Relaxed structures from a DFT study of these cases:
- interstitial P in VSi2 (P6222)
- off-center P on V's site in VSi2 (P6222)
- P on Si's site in VSi2 (P6222)

They can include metastable forms and reference structures, such as a clean host or a free molecule. Learned potentials proposed many of the starting structures, and made any amorphous part.

A periodic cell (PSi162V81), relaxed in r2SCAN:
244
Lattice="13.5865 0 0 -6.7932 11.7662 0 0 0 18.989" pbc="T T T"
P 0 0 0
Si 1.168 3.398 1.041
Si 5.625 8.368 1.041
Si 5.642 0.637 1.058
Si 10.162 0.639 1.062
V -1.092 1.965 1.058
V 3.448 1.994 1.061
V 7.924 1.957 1.06
Si 5.696 3.281 1.058
Si 10.218 3.289 1.059
Si -1.161 4.589 1.083
Si 3.392 4.576 1.056
Si 7.901 4.551 1.059
V -3.397 5.883 1.061
V 1.135 5.896 1.056
V 5.659 5.87 1.056
Si -1.108 7.215 1.059
Si 3.401 7.19 1.056
Si 7.955 7.177 1.083
Si -3.425 8.477 1.059
Si 1.097 8.485 1.058
V -1.131 9.809 1.06
V 3.345 9.773 1.061
V 7.885 9.801 1.058
Si -3.369 11.127 1.062
Si 1.151 11.129 1.058
Si 1.346 1.016 1.351
Si 5.448 10.75 1.351
V 6.793 0 3.169
V 11.302 0.022 3.224
Si -0.052 1.293 3.246
Si 4.542 1.274 3.179
Si 9.052 1.281 3.171
Si 6.796 2.643 3.171
Si 2.281 2.68 3.205
Si 11.318 2.655 3.169
V 0 3.93 3.18
V 4.529 3.922 3.173
V 9.062 3.919 3.17
Si -2.269 5.205 3.179
Si 2.263 5.214 3.171
Si 6.796 5.195 3.17
Si -0.003 6.571 3.17
Si 4.53 6.552 3.171
Si 9.062 6.562 3.179
V -2.268 7.847 3.17
V 2.264 7.844 3.173
V 6.793 7.836 3.18
Si -4.525 9.111 3.169
Si -0.003 9.123 3.171
Si 4.512 9.086 3.205
Si -2.259 10.485 3.171
Si 2.252 10.492 3.179
Si 6.846 10.474 3.246
V -4.509 11.745 3.224
Si 3.439 0.647 5.296
Si 7.948 0.64 5.281
Si 12.471 0.628 5.325
V 1.137 1.963 5.292
V 5.668 1.963 5.283
V 10.19 1.959 5.282
Si -1.16 3.285 5.286
Si 3.386 3.288 5.297
Si 7.901 3.284 5.279
Si 1.162 4.563 5.283
Si 5.691 4.562 5.28
Si 10.215 4.56 5.282
V -1.131 5.882 5.279
V 3.397 5.883 5.283
V 7.924 5.885 5.279
Si -3.422 7.207 5.282
Si 1.103 7.205 5.28
Si 5.632 7.203 5.283
Si -1.108 8.482 5.279
Si 3.408 8.478 5.297
Si 7.953 8.481 5.286
V -3.397 9.807 5.282
V 1.126 9.804 5.283
V 5.657 9.803 5.292
Si -5.678 11.138 5.325
Si -1.155 11.127 5.281
Si 3.354 11.119 5.296
Si 1.108 0.647 7.403
Si 5.636 0.639 7.389
Si 10.163 0.64 7.391
V -1.133 1.964 7.395
V 3.398 1.963 7.394
V 7.926 1.962 7.387
Si 1.158 3.288 7.391
Si 5.688 3.285 7.389
Si 10.215 3.284 7.388
Si -1.158 4.563 7.388
Si 3.371 4.564 7.393
Si 7.9 4.561 7.387
V -3.397 5.883 7.386
V 1.132 5.884 7.389
V 5.661 5.882 7.389
Si -1.107 7.206 7.387
Si 3.422 7.202 7.393
Si 7.951 7.203 7.388
Si -3.422 8.482 7.388
Si 1.105 8.481 7.389
Si 5.635 8.478 7.391
V -5.66 9.802 7.395
V -1.133 9.804 7.387
V 3.395 9.803 7.394
Si -3.37 11.126 7.391
Si 1.157 11.128 7.389
Si 5.685 11.119 7.403
V 2.267 0 9.494
V 6.793 0 9.494
V 11.319 0 9.494
Si 0 1.28 9.494
Si 4.532 1.277 9.495
Si 9.055 1.277 9.494
Si 2.266 2.648 9.495
Si 6.793 2.644 9.494
Si 11.321 2.648 9.494
V 0 3.924 9.494
V 4.529 3.922 9.495
V 9.057 3.922 9.494
Si -2.264 5.201 9.492
Si 2.264 5.201 9.497
Si 6.793 5.198 9.494
Si 0 6.568 9.494
Si 4.529 6.565 9.497
Si 9.057 6.565 9.492
V -2.264 7.844 9.494
V 2.264 7.844 9.495
V 6.793 7.842 9.494
Si -4.527 9.118 9.494
Si 0 9.122 9.494
Si 4.527 9.118 9.495
Si -2.262 10.489 9.494
Si 2.262 10.489 9.495
Si 6.793 10.486 9.494
Si 3.423 0.64 11.598
Si 7.95 0.639 11.6
Si 12.479 0.647 11.586
V 1.133 1.964 11.594
V 5.661 1.962 11.602
V 10.188 1.963 11.595
Si -1.158 3.288 11.598
Si 3.371 3.284 11.601
Si 7.898 3.285 11.6
Si 1.158 4.563 11.601
Si 5.686 4.561 11.602
Si 10.216 4.564 11.596
V -1.132 5.884 11.6
V 3.397 5.883 11.603
V 7.925 5.882 11.6
Si -3.422 7.202 11.596
Si 1.107 7.206 11.602
Si 5.636 7.203 11.601
Si -1.105 8.481 11.6
Si 3.422 8.482 11.601
Si 7.951 8.478 11.598
V -3.395 9.803 11.595
V 1.133 9.804 11.602
V 5.66 9.802 11.594
Si -5.685 11.119 11.586
Si -1.157 11.128 11.6
Si 3.37 11.126 11.598
Si 1.115 0.628 13.664
Si 5.638 0.64 13.708
Si 10.148 0.647 13.693
V 3.397 1.959 13.707
V 7.919 1.963 13.706
V 12.45 1.963 13.697
Si 1.16 3.285 13.703
Si 5.685 3.284 13.71
Si 10.201 3.288 13.692
Si -1.162 4.563 13.706
Si 3.372 4.56 13.707
Si 7.896 4.562 13.709
V -3.397 5.883 13.705
V 1.131 5.882 13.71
V 5.662 5.885 13.71
Si -1.103 7.205 13.709
Si 3.422 7.207 13.707
Si 7.955 7.203 13.706
Si -3.408 8.478 13.692
Si 1.108 8.482 13.71
Si 5.633 8.481 13.703
V -5.657 9.803 13.697
V -1.126 9.804 13.706
V 3.397 9.807 13.707
Si -3.354 11.119 13.693
Si 1.155 11.127 13.708
Si 5.678 11.138 13.664
Si 0.052 1.293 15.743
Si 6.741 10.474 15.743
V 2.284 0.022 15.765
V 6.793 0 15.82
Si 4.534 1.281 15.818
Si 9.045 1.274 15.81
Si 6.79 2.643 15.818
Si 2.269 2.655 15.82
Si 11.305 2.68 15.784
V 0 3.93 15.809
V 4.525 3.919 15.819
V 9.058 3.922 15.816
Si -2.263 5.214 15.818
Si 2.269 5.205 15.81
Si 6.791 5.195 15.819
Si 0.003 6.571 15.819
Si 4.525 6.562 15.81
Si 9.056 6.552 15.818
V -2.264 7.844 15.816
V 2.268 7.847 15.819
V 6.794 7.836 15.809
Si -4.512 9.086 15.784
Si 0.003 9.123 15.818
Si 4.525 9.111 15.82
Si -2.252 10.492 15.81
Si 2.259 10.485 15.818
V 4.509 11.745 15.765
Si 12.241 1.016 17.638
Si -5.448 10.75 17.638
Si 3.424 0.639 17.927
Si 7.945 0.637 17.931
V 1.092 1.965 17.931
V 5.662 1.957 17.929
V 10.139 1.994 17.928
Si 3.368 3.289 17.929
Si 7.89 3.281 17.931
Si -1.168 3.398 17.948
Si 1.161 4.589 17.906
Si 5.685 4.551 17.93
Si 10.194 4.576 17.933
V -1.135 5.896 17.933
V 3.397 5.883 17.928
V 7.928 5.87 17.933
Si -3.401 7.19 17.933
Si 1.108 7.215 17.93
Si 5.632 7.177 17.906
Si 7.961 8.368 17.948
Si -1.097 8.485 17.931
Si 3.425 8.477 17.929
V -3.345 9.773 17.928
V 1.131 9.809 17.929
V 5.701 9.801 17.931
Si -1.151 11.129 17.931
Si 3.369 11.127 17.927

A periodic cell (PSi162V80), relaxed in r2SCAN:
243
Lattice="13.5865 0 0 -6.7932 11.7662 0 0 0 18.989" pbc="T T T"
Si 1.265 0.593 1.044
Si 10.151 3.25 1.025
Si -1.089 7.242 1.048
Si 5.654 0.645 1.055
Si 10.18 0.648 1.055
V 3.444 1.979 1.056
V 7.911 1.956 1.057
P -0.5 2.326 1.055
Si 5.716 3.283 1.058
Si 1.458 3.456 1.055
Si 3.517 4.645 1.055
Si 7.914 4.561 1.052
Si -1.119 4.721 1.066
V -3.38 5.863 1.058
V 1.172 5.915 1.054
V 5.696 5.903 1.055
Si 3.437 7.231 1.052
Si 7.956 7.208 1.055
Si -3.416 8.486 1.055
Si 1.122 8.496 1.055
Si 5.642 8.495 1.058
V -5.67 9.83 1.052
V -1.125 9.809 1.055
V 3.385 9.795 1.053
Si -3.331 11.124 1.062
Si 1.176 11.138 1.055
Si 5.626 11.088 1.085
V 0.029 3.869 3.101
V 2.264 0.002 3.175
Si -0.035 1.247 3.214
Si 4.547 1.271 3.173
Si 9.057 1.258 3.166
Si 11.321 2.53 3.165
Si 2.304 2.619 3.19
Si 6.801 2.638 3.174
V 4.552 3.922 3.177
V 9.073 3.899 3.159
Si -2.252 5.154 3.172
Si 2.291 5.192 3.162
Si 6.807 5.192 3.17
Si 0.005 6.564 3.161
Si 4.543 6.567 3.169
Si 9.066 6.559 3.165
V -2.259 7.838 3.162
V 2.269 7.838 3.166
V 6.801 7.835 3.168
Si -4.524 9.118 3.165
Si 0.003 9.117 3.166
Si 4.53 9.118 3.17
Si -2.257 10.483 3.175
Si 2.264 10.481 3.167
Si 6.791 10.472 3.17
V 4.518 11.746 3.204
V -0.001 11.755 3.169
Si 3.425 0.636 5.282
Si 7.947 0.633 5.28
Si 12.462 0.627 5.316
V 1.136 1.954 5.28
V 5.667 1.958 5.281
V 10.183 1.953 5.292
Si -1.155 3.274 5.261
Si 3.383 3.286 5.284
Si 7.908 3.277 5.279
Si 1.155 4.55 5.263
Si 10.221 4.544 5.277
Si 5.698 4.559 5.281
V -1.131 5.873 5.266
V 3.398 5.879 5.275
V 7.936 5.877 5.275
Si -3.413 7.196 5.272
Si 1.109 7.196 5.274
Si 5.642 7.202 5.278
Si -1.106 8.475 5.274
Si 3.424 8.476 5.28
Si 7.957 8.478 5.277
V -3.397 9.804 5.276
V 1.131 9.797 5.278
V 5.665 9.799 5.284
Si -5.691 11.127 5.283
Si -1.155 11.123 5.282
Si 3.361 11.117 5.288
Si 1.107 0.636 7.39
Si 5.634 0.635 7.389
Si 10.161 0.633 7.393
V -1.132 1.96 7.397
V 3.398 1.958 7.388
V 7.925 1.957 7.391
Si 1.161 3.281 7.383
Si 5.689 3.281 7.388
Si 10.219 3.28 7.39
Si -1.156 4.553 7.378
Si 3.37 4.559 7.388
Si 7.902 4.557 7.386
V -3.395 5.878 7.382
V 1.133 5.876 7.383
V 5.663 5.88 7.387
Si -1.106 7.197 7.382
Si 3.423 7.199 7.386
Si 7.953 7.2 7.385
Si -3.421 8.478 7.384
Si 1.105 8.475 7.385
Si 5.636 8.475 7.389
V -1.132 9.799 7.386
V 3.396 9.798 7.39
V 7.927 9.799 7.388
Si -3.371 11.123 7.387
Si 1.156 11.122 7.388
Si 5.689 11.117 7.398
Si 0.002 1.275 9.497
Si 4.528 1.276 9.497
Si 9.056 1.275 9.497
Si 2.264 2.643 9.495
Si 6.792 2.643 9.496
Si 11.322 2.644 9.497
V 0.001 3.92 9.493
V 4.529 3.92 9.495
V 9.058 3.92 9.494
Si -2.261 5.198 9.49
Si 2.264 5.198 9.495
Si 6.795 5.198 9.495
Si 0.001 6.565 9.492
Si 4.529 6.564 9.495
Si 9.06 6.564 9.494
V -2.263 7.842 9.494
V 2.265 7.842 9.494
V 6.795 7.841 9.496
Si -4.527 9.118 9.495
Si 0 9.118 9.494
Si 4.53 9.118 9.496
Si -2.264 10.486 9.495
Si 2.263 10.486 9.495
Si 6.798 10.485 9.501
V -4.528 11.764 9.498
V -0.001 11.764 9.496
V 4.529 11.763 9.497
Si 3.421 0.641 11.607
Si 7.948 0.639 11.604
Si 12.479 0.639 11.602
V 1.131 1.963 11.606
V 5.659 1.962 11.604
V 10.188 1.963 11.602
Si -1.159 3.287 11.602
Si 3.369 3.284 11.604
Si 7.897 3.286 11.602
Si 1.157 4.561 11.604
Si 5.685 4.563 11.604
Si 10.215 4.566 11.598
V -1.134 5.885 11.601
V 3.395 5.884 11.603
V 7.924 5.886 11.603
Si -3.424 7.209 11.604
Si 1.104 7.206 11.602
Si 5.634 7.208 11.604
Si -1.108 8.484 11.603
Si 3.42 8.483 11.603
Si 7.951 8.486 11.605
V -3.398 9.807 11.605
V 1.13 9.805 11.603
V 5.659 9.806 11.605
Si -5.686 11.131 11.609
Si -1.161 11.129 11.605
Si 3.368 11.127 11.602
Si 1.101 0.644 13.721
Si 5.628 0.642 13.714
Si 10.157 0.64 13.706
V -1.133 1.962 13.702
V 3.391 1.966 13.716
V 7.919 1.964 13.709
Si 1.158 3.287 13.716
Si 5.682 3.287 13.713
Si 10.208 3.29 13.701
Si -1.16 4.563 13.709
Si 3.369 4.561 13.711
Si 7.893 4.565 13.71
V 1.131 5.885 13.711
V 5.659 5.886 13.711
V 10.185 5.887 13.711
Si -1.11 7.207 13.712
Si 3.422 7.208 13.711
Si 7.947 7.21 13.713
Si -3.426 8.487 13.715
Si 1.103 8.484 13.71
Si 5.633 8.487 13.713
V -5.664 9.809 13.717
V -1.138 9.808 13.713
V 3.393 9.807 13.708
Si -3.378 11.132 13.717
Si 1.152 11.129 13.711
Si 5.685 11.132 13.708
V 2.256 0.006 15.833
V 6.786 0.003 15.821
Si -0.007 1.285 15.837
Si 4.522 1.285 15.825
Si 9.043 1.274 15.811
Si 2.254 2.648 15.836
Si 6.788 2.649 15.819
Si 11.302 2.635 15.783
V -0.004 3.929 15.819
V 4.526 3.925 15.824
V 9.054 3.928 15.815
Si -2.267 5.197 15.816
Si 2.273 5.209 15.815
Si 6.794 5.207 15.821
Si -0.001 6.57 15.817
Si 4.533 6.578 15.818
Si 9.056 6.574 15.822
V -2.266 7.845 15.823
V 2.265 7.851 15.817
V 6.793 7.856 15.823
Si -4.532 9.134 15.827
Si -0.002 9.126 15.817
Si 4.527 9.133 15.819
Si -2.271 10.493 15.824
Si 2.258 10.488 15.819
Si 6.782 10.502 15.822
V 4.518 11.764 15.807
Si 3.423 0.645 17.938
Si 7.944 0.642 17.932
Si 12.38 0.695 17.934
V 5.658 1.969 17.933
V 10.167 1.961 17.895
Si -1.202 3.269 17.885
Si 3.377 3.31 17.936
Si 7.897 3.286 17.928
Si 1.155 4.608 17.909
Si 5.694 4.573 17.93
Si 10.2 4.567 17.929
V -1.131 5.882 17.924
V 3.408 5.904 17.922
V 7.922 5.895 17.931
Si -3.423 7.211 17.934
Si 1.11 7.224 17.926
Si 5.636 7.221 17.929
Si -1.108 8.492 17.924
Si 3.42 8.493 17.925
Si 7.949 8.494 17.934
V -3.4 9.813 17.937
V 1.122 9.81 17.93
V 5.649 9.83 17.94
Si -1.16 11.133 17.933
Si 3.353 11.136 17.933
Si -5.72 11.161 17.927
V 1.101 2.013 17.998

A periodic cell (PSi161V81), relaxed in r2SCAN:
243
Lattice="13.5865 0 0 -6.7932 11.7662 0 0 0 18.989" pbc="T T T"
Si 1.092 0.625 1.047
Si 1.15 3.287 1.037
Si 3.373 4.576 1.045
Si 5.638 0.64 1.052
Si 10.163 0.639 1.055
V -1.131 1.962 1.054
V 3.378 1.97 1.108
V 7.924 1.962 1.056
Si 5.684 3.284 1.061
Si 10.215 3.283 1.054
Si -1.159 4.561 1.06
Si 7.899 4.56 1.055
V -3.395 5.882 1.056
V 1.131 5.877 1.059
V 5.661 5.884 1.056
Si -1.107 7.205 1.055
Si 3.422 7.207 1.055
Si 7.951 7.205 1.055
Si -3.424 8.483 1.055
Si 1.105 8.482 1.056
Si 5.636 8.482 1.054
V -5.661 9.804 1.055
V -1.135 9.807 1.056
V 3.395 9.804 1.054
Si -3.374 11.127 1.062
Si 1.158 11.127 1.055
Si 5.682 11.124 1.054
V 2.264 0.036 3.165
Si -0.034 1.251 3.154
Si 4.563 1.251 3.176
Si 9.058 1.276 3.165
Si 6.794 2.646 3.167
Si 11.321 2.646 3.162
P 2.264 2.678 3.165
V 0.026 3.906 3.168
V 4.503 3.906 3.162
V 9.058 3.922 3.165
Si -2.264 5.2 3.167
Si 2.264 5.225 3.165
Si 6.793 5.2 3.163
Si -0.002 6.568 3.165
Si 4.531 6.568 3.165
Si 9.058 6.566 3.165
V -2.264 7.843 3.164
V 2.264 7.848 3.165
V 6.793 7.843 3.165
Si -4.529 9.119 3.165
Si 0 9.121 3.165
Si 4.529 9.121 3.165
Si -2.266 10.482 3.167
Si 2.264 10.486 3.165
Si 6.794 10.482 3.162
V 0.002 11.762 3.165
V 4.527 11.762 3.164
V 1.151 1.97 5.222
Si 3.437 0.625 5.283
Si 7.953 0.639 5.275
Si 12.478 0.64 5.277
V 5.66 1.962 5.276
V 10.191 1.962 5.273
Si -1.155 3.284 5.269
Si 3.379 3.287 5.293
Si 7.9 3.283 5.276
Si 1.156 4.576 5.285
Si 5.688 4.561 5.27
Si 10.217 4.56 5.275
V -1.132 5.884 5.274
V 3.398 5.877 5.271
V 7.924 5.882 5.274
Si -3.422 7.205 5.275
Si 1.107 7.207 5.275
Si 5.636 7.205 5.275
Si -1.107 8.482 5.276
Si 3.423 8.482 5.274
Si 7.952 8.483 5.274
V -3.397 9.804 5.274
V 1.133 9.804 5.275
V 5.664 9.807 5.273
Si -5.683 11.127 5.268
Si -1.153 11.124 5.276
Si 3.371 11.127 5.275
Si 1.109 0.646 7.372
Si 5.636 0.639 7.386
Si 10.165 0.64 7.384
V -1.132 1.963 7.381
V 3.398 1.961 7.383
V 7.926 1.961 7.385
Si 1.157 3.276 7.377
Si 5.687 3.284 7.385
Si 10.216 3.283 7.384
Si -1.158 4.559 7.382
Si 3.372 4.565 7.391
Si 7.9 4.561 7.385
V -3.396 5.883 7.384
V 1.133 5.882 7.386
V 5.662 5.884 7.384
Si -1.106 7.205 7.385
Si 3.424 7.205 7.384
Si 7.952 7.205 7.384
Si -3.422 8.482 7.384
Si 1.107 8.483 7.385
Si 5.636 8.483 7.384
V -5.66 9.809 7.382
V -1.131 9.805 7.386
V 3.397 9.805 7.384
Si -3.371 11.124 7.388
Si 1.159 11.128 7.385
Si 5.69 11.129 7.384
V 2.264 0.001 9.492
V 6.794 0 9.495
V 11.323 0 9.493
Si 0.002 1.277 9.491
Si 4.529 1.277 9.495
Si 9.058 1.277 9.494
Si 2.265 2.645 9.492
Si 6.794 2.644 9.495
Si 11.324 2.644 9.493
V 0.002 3.922 9.492
V 4.529 3.922 9.495
V 9.058 3.922 9.494
Si -2.264 5.199 9.494
Si 2.263 5.199 9.496
Si 6.793 5.2 9.495
Si 0 6.566 9.495
Si 4.529 6.567 9.494
Si 9.058 6.567 9.494
V -2.264 7.844 9.494
V 2.265 7.844 9.494
V 6.794 7.844 9.494
Si -4.529 9.122 9.494
Si 0.001 9.121 9.495
Si 4.529 9.122 9.494
Si -2.263 10.489 9.496
Si 2.265 10.488 9.494
Si 6.795 10.49 9.493
Si 3.422 0.639 11.604
Si 7.952 0.639 11.605
Si 12.481 0.639 11.602
V 1.132 1.961 11.603
V 5.661 1.961 11.605
V 10.19 1.961 11.604
Si -1.157 3.283 11.603
Si 3.37 3.283 11.604
Si 7.9 3.283 11.604
Si 1.158 4.56 11.605
Si 5.687 4.56 11.605
Si 10.216 4.561 11.604
V -1.132 5.883 11.604
V 3.397 5.883 11.604
V 7.926 5.883 11.604
Si -3.422 7.206 11.604
Si 1.107 7.205 11.605
Si 5.636 7.205 11.604
Si -1.106 8.483 11.605
Si 3.423 8.483 11.604
Si 7.952 8.483 11.604
V -3.396 9.805 11.605
V 1.133 9.805 11.605
V 5.662 9.805 11.603
Si -5.686 11.128 11.604
Si -1.158 11.128 11.606
Si 3.372 11.128 11.604
Si 1.107 0.639 13.715
Si 5.634 0.639 13.716
Si 10.163 0.639 13.714
V -1.132 1.961 13.713
V 3.396 1.961 13.715
V 7.925 1.961 13.715
Si 1.158 3.283 13.715
Si 5.686 3.283 13.716
Si 10.215 3.283 13.714
Si -1.158 4.56 13.714
Si 3.371 4.56 13.714
Si 7.899 4.561 13.715
V -3.397 5.883 13.714
V 1.132 5.883 13.715
V 5.661 5.883 13.714
Si -1.107 7.205 13.714
Si 3.422 7.205 13.714
Si 7.951 7.206 13.714
Si -3.423 8.483 13.715
Si 1.106 8.483 13.715
Si 5.635 8.483 13.714
V -5.661 9.805 13.714
V -1.133 9.805 13.715
V 3.396 9.805 13.714
Si -3.371 11.128 13.715
Si 1.157 11.128 13.715
Si 5.687 11.128 13.713
V 2.265 0.001 15.827
V 6.792 0 15.826
V 11.321 0 15.824
Si 0 1.277 15.824
Si 4.527 1.277 15.828
Si 9.057 1.277 15.824
Si 2.264 2.645 15.826
Si 6.791 2.644 15.826
Si 11.322 2.644 15.824
V 0 3.922 15.824
V 4.527 3.922 15.827
V 9.057 3.922 15.825
Si -2.265 5.2 15.824
Si 2.266 5.199 15.822
Si 6.792 5.199 15.825
Si -0.001 6.567 15.824
Si 4.528 6.566 15.824
Si 9.057 6.567 15.824
V -2.265 7.844 15.825
V 2.264 7.844 15.824
V 6.793 7.844 15.824
Si -4.529 9.122 15.825
Si -0.001 9.122 15.825
Si 4.528 9.121 15.824
Si -2.266 10.49 15.826
Si 2.263 10.488 15.824
Si 6.792 10.489 15.823
Si 3.419 0.646 17.947
Si 7.95 0.64 17.935
Si 12.479 0.639 17.933
V 1.13 1.961 17.936
V 5.661 1.963 17.937
V 10.19 1.961 17.934
Si -1.158 3.284 17.934
Si 3.371 3.276 17.942
Si 7.899 3.283 17.934
Si 1.157 4.565 17.928
Si 5.686 4.559 17.936
Si 10.216 4.561 17.934
V -1.134 5.884 17.934
V 3.396 5.882 17.933
V 7.925 5.883 17.934
Si -3.423 7.205 17.934
Si 1.105 7.205 17.935
Si 5.634 7.205 17.934
Si -1.107 8.483 17.935
Si 3.422 8.483 17.933
Si 7.951 8.482 17.934
V -3.398 9.809 17.937
V 1.132 9.805 17.935
V 5.66 9.805 17.933
Si -5.687 11.124 17.931
Si -1.161 11.129 17.935
Si 3.37 11.128 17.934
